Relaxed crystal structures

CaLaSb (I4/mmm), relaxed in r2SCAN+rVV10:
{"group": "I4/mmm", "cell": {"a": 4.701, "c": 17.298}, "sites": [["Ca", "4c", 0, 0.5, 0], ["La", "4e", 0, 0, 0.1779], ["Sb", "4e", 0, 0, 0.3676]]}

Ca2Sb (I4/mmm), relaxed in r2SCAN+rVV10:
{"group": "I4/mmm", "cell": {"a": 4.742, "c": 16.643}, "sites": [["Ca", "4c", 0, 0.5, 0], ["Ca", "4e", 0, 0, 0.1751], ["Sb", "4e", 0, 0, 0.3644]]}

La2Sb (I4/mmm), relaxed in r2SCAN+rVV10:
{"group": "I4/mmm", "cell": {"a": 4.603, "c": 18.4}, "sites": [["La", "4c", 0, 0.5, 0], ["La", "4e", 0, 0, 0.1813], ["Sb", "4e", 0, 0, 0.3636]]}

BaCaSb (I4/mmm), relaxed in r2SCAN+rVV10:
{"group": "I4/mmm", "cell": {"a": 4.982, "c": 17.991}, "sites": [["Ca", "4c", 0, 0.5, 0], ["Ba", "4e", 0, 0, 0.1742], ["Sb", "4e", 0, 0, 0.3752]]}

BaLaSb (I4/mmm), relaxed in r2SCAN+rVV10:
{"group": "I4/mmm", "cell": {"a": 4.919, "c": 18.789}, "sites": [["La", "4c", 0, 0.5, 0], ["Ba", "4e", 0, 0, 0.1786], ["Sb", "4e", 0, 0, 0.3731]]}

Ba2CaLaSb2 (Immm), relaxed in r2SCAN+rVV10:
{"group": "Immm", "cell": {"a": 5.001, "b": 5.018, "c": 18.122}, "sites": [["Ca", "2b", 0, 0.5, 0.5], ["La", "2d", 0.5, 0, 0.5], ["Ba", "4i", 0, 0, 0.177], ["Sb", "4i", 0, 0, 0.3751]]}

LaSb (Fm-3m), relaxed in r2SCAN+rVV10:
{"group": "Fm-3m", "cell": {"a": 6.532}, "sites": [["La", "4a", 0, 0, 0], ["Sb", "4b", 0.5, 0.5, 0.5]]}

CaLa2Bi3 (Immm), relaxed in r2SCAN+rVV10:
{"group": "Immm", "cell": {"a": 4.671, "b": 13.933, "c": 6.588}, "sites": [["Ca", "2a", 0, 0, 0], ["La", "4g", 0, 0.3337, 0], ["Bi", "2c", 0.5, 0.5, 0], ["Bi", "4h", 0, 0.3326, 0.5]]}

CaLaPb (I4/mmm), relaxed in PBEsol:
{"group": "I4/mmm", "cell": {"a": 4.754, "c": 17.388}, "sites": [["Ca", "4c", 0, 0.5, 0], ["La", "4e", 0, 0, 0.1742], ["Pb", "4e", 0, 0, 0.3625]]}

CaAcSb (I4/mmm), relaxed in PBEsol:
{"group": "I4/mmm", "cell": {"a": 4.766, "c": 17.511}, "sites": [["Ca", "4c", 0, 0.5, 0], ["Ac", "4e", 0, 0, 0.1766], ["Sb", "4e", 0, 0, 0.3704]]}

Ba3CaSb2 (Immm), relaxed in r2SCAN+rVV10:
{"group": "Immm", "cell": {"a": 5.21, "b": 5.075, "c": 18.273}, "sites": [["Ca", "2b", 0, 0.5, 0.5], ["Ba", "2d", 0.5, 0, 0.5], ["Ba", "4i", 0, 0, 0.1767], ["Sb", "4i", 0, 0, 0.3693]]}

La2SbTe (R-3m), relaxed in PBEsol:
{"group": "R-3m", "cell": {"a": 4.547, "c": 22.218}, "sites": [["Sb", "3a", 0, 0, 0], ["Te", "3b", 0, 0, 0.5], ["La", "6c", 0, 0, 0.2522]]}

La3Sb2Te (Immm), relaxed in r2SCAN+rVV10:
{"group": "Immm", "cell": {"a": 4.602, "b": 13.811, "c": 6.502}, "sites": [["Te", "2a", 0, 0, 0], ["Sb", "4g", 0, 0.3345, 0], ["La", "2c", 0.5, 0.5, 0], ["La", "4h", 0, 0.3289, 0.5]]}

CaLaHg4 (P6/mmm), relaxed in PBEsol:
{"group": "P6/mmm", "cell": {"a": 4.925, "c": 7.144}, "sites": [["Ca", "1a", 0, 0, 0], ["La", "1b", 0, 0, 0.5], ["Hg", "4h", "1/3", "2/3", 0.2497]]}

SrLaSb (I4/mmm), relaxed in r2SCAN+rVV10:
{"group": "I4/mmm", "cell": {"a": 4.778, "c": 18.043}, "sites": [["Sr", "4c", 0, 0.5, 0], ["La", "4e", 0, 0, 0.182], ["Sb", "4e", 0, 0, 0.3634]]}

Ca3LaBi2 (I4mm), relaxed in r2SCAN+rVV10:
{"group": "I4mm", "cell": {"a": 4.775, "c": 17.333}, "sites": [["Ca", "4b", 0, 0.5, 0], ["La", "2a", 0, 0, 0.1777], ["Ca", "2a", 0, 0, 0.8252], ["Bi", "2a", 0, 0, 0.3685], ["Bi", "2a", 0, 0, 0.6376]]}

CaLaBi (I4/mmm), relaxed in r2SCAN+rVV10:
{"group": "I4/mmm", "cell": {"a": 4.761, "c": 17.581}, "sites": [["Ca", "4c", 0, 0.5, 0], ["La", "4e", 0, 0, 0.1782], ["Bi", "4e", 0, 0, 0.3676]]}
